Relaxed structures: In2Po5

In a sheet of In2Po5, one In atom in 10 was replaced by Zn or Sn. All runs used one cell of 35 atoms, in which the atoms and the in-plane lattice relaxed.

A sheet of In2Po5, relaxed in r2SCAN:
35
Lattice="11.2722 -8.5516 0 5.4372 13.0625 0 0 0 17.4415" pbc="T T F"
Po 10.03 -6.568 6.559
Po 8.863 -2.245 6.559
Po 7.696 2.078 6.559
Po 6.529 6.4 6.559
Po 5.362 10.723 6.559
Po 3.978 -1.245 6.921
Po 12.916 -1.151 6.921
Po 2.811 3.078 6.921
Po 11.749 3.172 6.921
Po 10.582 7.495 6.921
In 6.299 -2.937 7.562
In 5.132 1.385 7.562
In 14.07 1.48 7.562
In 3.965 5.708 7.562
In 12.903 5.802 7.562
Po 10.105 -4.229 8.721
Po 0 0 8.721
Po 8.938 0.094 8.721
Po 7.771 4.417 8.721
Po 6.604 8.74 8.721
In 3.806 -1.291 9.879
In 12.744 -1.197 9.879
In 2.639 3.031 9.879
In 11.577 3.125 9.879
In 10.41 7.448 9.879
Po 6.127 -2.984 10.52
Po 4.96 1.339 10.52
Po 13.899 1.433 10.52
Po 3.793 5.662 10.52
Po 12.732 5.756 10.52
Po 11.347 -6.212 10.882
Po 10.18 -1.89 10.882
Po 9.013 2.433 10.882
Po 7.846 6.756 10.882
Po 6.679 11.079 10.882

A sheet of In2Po5, relaxed in PBEsol:
35
Lattice="10.9196 -8.5274 0 5.1447 12.8642 0 0 0 17.4415" pbc="T T F"
Po 9.815 -6.53 6.541
Po 8.66 -2.252 6.541
Po 7.505 2.026 6.541
Po 6.35 6.304 6.541
Po 5.195 10.583 6.541
Po 3.764 -1.279 6.95
Po 12.374 -1.25 6.95
Po 2.609 2.999 6.95
Po 11.219 3.029 6.95
Po 10.064 7.307 6.95
In 6.099 -2.944 7.541
In 4.944 1.335 7.541
In 13.554 1.364 7.541
In 3.789 5.613 7.541
In 12.399 5.642 7.541
Po 9.765 -4.249 8.721
Po 0 0 8.721
Po 8.61 0.029 8.721
Po 7.455 4.308 8.721
Po 6.3 8.586 8.721
In 3.665 -1.306 9.901
In 12.275 -1.276 9.901
In 2.51 2.973 9.901
In 11.12 3.002 9.901
In 9.965 7.28 9.901
Po 6.001 -2.97 10.491
Po 4.846 1.308 10.491
Po 13.455 1.337 10.491
Po 3.691 5.586 10.491
Po 12.3 5.616 10.491
Po 10.869 -6.246 10.901
Po 9.714 -1.968 10.901
Po 8.559 2.311 10.901
Po 7.404 6.589 10.901
Po 6.249 10.867 10.901

Zn substituting for In in a sheet of In2Po5, 1 in 10, spin-polarized, relaxed in r2SCAN:
35
Lattice="11.2078 -8.5069 0 5.404 12.9915 0 0 0 17.4415" pbc="T T F"
Po 9.992 -6.529 6.543
Po 8.802 -2.214 6.54
Po 5.331 10.643 6.54
Po 7.643 2.077 6.577
Po 6.489 6.351 6.577
Po 3.94 -1.238 6.927
Po 12.829 -1.155 6.927
Po 2.752 3.05 6.864
Po 11.672 3.157 6.948
Po 10.514 7.445 6.948
In 6.251 -2.912 7.575
In 5.048 1.418 7.566
In 13.984 1.455 7.575
In 3.915 5.614 7.566
In 12.841 5.773 7.591
Po 10.138 -4.214 8.722
Po 0.075 0.051 8.722
Po 8.88 0.08 8.717
Po 6.553 8.7 8.717
Po 7.68 4.38 8.765
Zn 2.662 3.025 9.698
In 3.798 -1.212 9.896
In 12.719 -1.249 9.896
In 11.503 3.1 9.916
In 10.34 7.41 9.916
Po 6.088 -2.952 10.54
Po 4.818 1.435 10.502
Po 13.822 1.407 10.54
Po 3.724 5.484 10.502
Po 12.669 5.727 10.55
Po 11.465 -6.131 10.779
Po 10.121 -1.902 10.88
Po 8.94 2.402 10.912
Po 7.773 6.723 10.912
Po 6.627 11.037 10.88

Zn substituting for In in a sheet of In2Po5, 1 in 10, spin-polarized, relaxed in PBEsol:
35
Lattice="10.8799 -8.4566 0 5.146 12.783 0 0 0 17.4415" pbc="T T F"
Po 9.774 -6.477 6.514
Po 8.6 -2.215 6.524
Po 5.17 10.49 6.524
Po 7.458 2.029 6.554
Po 6.319 6.248 6.554
Po 2.549 2.967 6.898
Po 3.724 -1.266 6.967
Po 12.314 -1.241 6.967
Po 11.161 3.019 6.987
Po 10.017 7.256 6.987
In 4.872 1.368 7.549
In 3.752 5.518 7.549
In 6.056 -2.917 7.561
In 13.498 1.36 7.561
In 12.368 5.618 7.567
Po 9.818 -4.212 8.709
Po 0.072 0.046 8.709
Po 8.574 0.027 8.716
Po 6.276 8.539 8.716
Po 7.385 4.273 8.76
Zn 2.547 2.966 9.702
In 12.312 -1.299 9.924
In 3.693 -1.216 9.924
In 11.099 3 9.944
In 9.954 7.241 9.944
Po 5.999 -2.929 10.511
Po 13.443 1.342 10.511
Po 4.725 1.43 10.47
Po 3.656 5.389 10.47
Po 12.312 5.603 10.515
Po 11.053 -6.131 10.803
Po 9.713 -1.957 10.89
Po 8.535 2.283 10.927
Po 7.377 6.571 10.927
Po 6.262 10.827 10.89

Sn substituting for In in a sheet of In2Po5, 1 in 10, relaxed in r2SCAN:
35
Lattice="11.2241 -8.5964 0 5.3731 13.077 0 0 0 17.4415" pbc="T T F"
Po 8.868 -2.27 6.545
Po 7.678 2.065 6.543
Po 6.504 6.414 6.543
Po 5.35 10.759 6.545
Po 9.992 -6.604 6.575
Po 2.844 3.093 6.798
Po 3.985 -1.264 6.921
Po 12.861 -1.164 6.921
Po 11.676 3.152 6.945
Po 10.506 7.487 6.945
In 5.114 1.378 7.549
In 3.942 5.717 7.549
In 6.306 -2.964 7.565
In 14.011 1.473 7.565
In 12.808 5.783 7.596
Po 10.053 -4.262 8.737
Po -0.001 0 8.737
Po 8.897 0.071 8.7
Po 7.713 4.408 8.71
Po 6.553 8.75 8.7
Sn 2.482 2.995 9.844
In 3.814 -1.316 9.881
In 12.687 -1.205 9.881
In 11.484 3.105 9.911
In 10.316 7.431 9.911
Po 6.121 -3.014 10.528
Po 4.947 1.327 10.51
Po 13.827 1.424 10.528
Po 3.772 5.677 10.51
Po 12.649 5.74 10.564
Po 11.019 -6.327 10.943
Po 10.125 -1.908 10.886
Po 8.899 2.402 10.878
Po 7.728 6.738 10.878
Po 6.619 11.079 10.886

Sn substituting for In in a sheet of In2Po5, 1 in 10, relaxed in PBEsol:
35
Lattice="10.8815 -8.5757 0 5.0874 12.8867 0 0 0 17.4415" pbc="T T F"
Po 8.682 -2.281 6.51
Po 7.495 2.022 6.514
Po 6.336 6.317 6.514
Po 5.196 10.632 6.51
Po 9.763 -6.575 6.55
Po 2.615 3.009 6.905
Po 3.793 -1.288 6.956
Po 12.352 -1.262 6.956
Po 11.16 3.011 6.987
Po 10 7.307 6.987
In 6.122 -2.973 7.545
In 4.938 1.339 7.536
In 13.517 1.367 7.545
In 3.783 5.62 7.536
In 12.307 5.625 7.605
Po 9.732 -4.277 8.714
Po 0.012 0 8.714
Po 8.586 0.004 8.676
Po 7.406 4.302 8.7
Po 6.263 8.61 8.676
In 3.704 -1.308 9.904
In 12.265 -1.289 9.904
Sn 2.328 2.931 9.908
In 11.026 2.966 9.946
In 9.862 7.278 9.946
Po 6.015 -2.997 10.498
Po 4.841 1.338 10.49
Po 13.412 1.333 10.498
Po 3.698 5.572 10.49
Po 12.218 5.601 10.571
Po 10.481 -6.381 10.923
Po 9.685 -1.978 10.88
Po 8.414 2.261 10.876
Po 7.25 6.572 10.876
Po 6.215 10.875 10.88
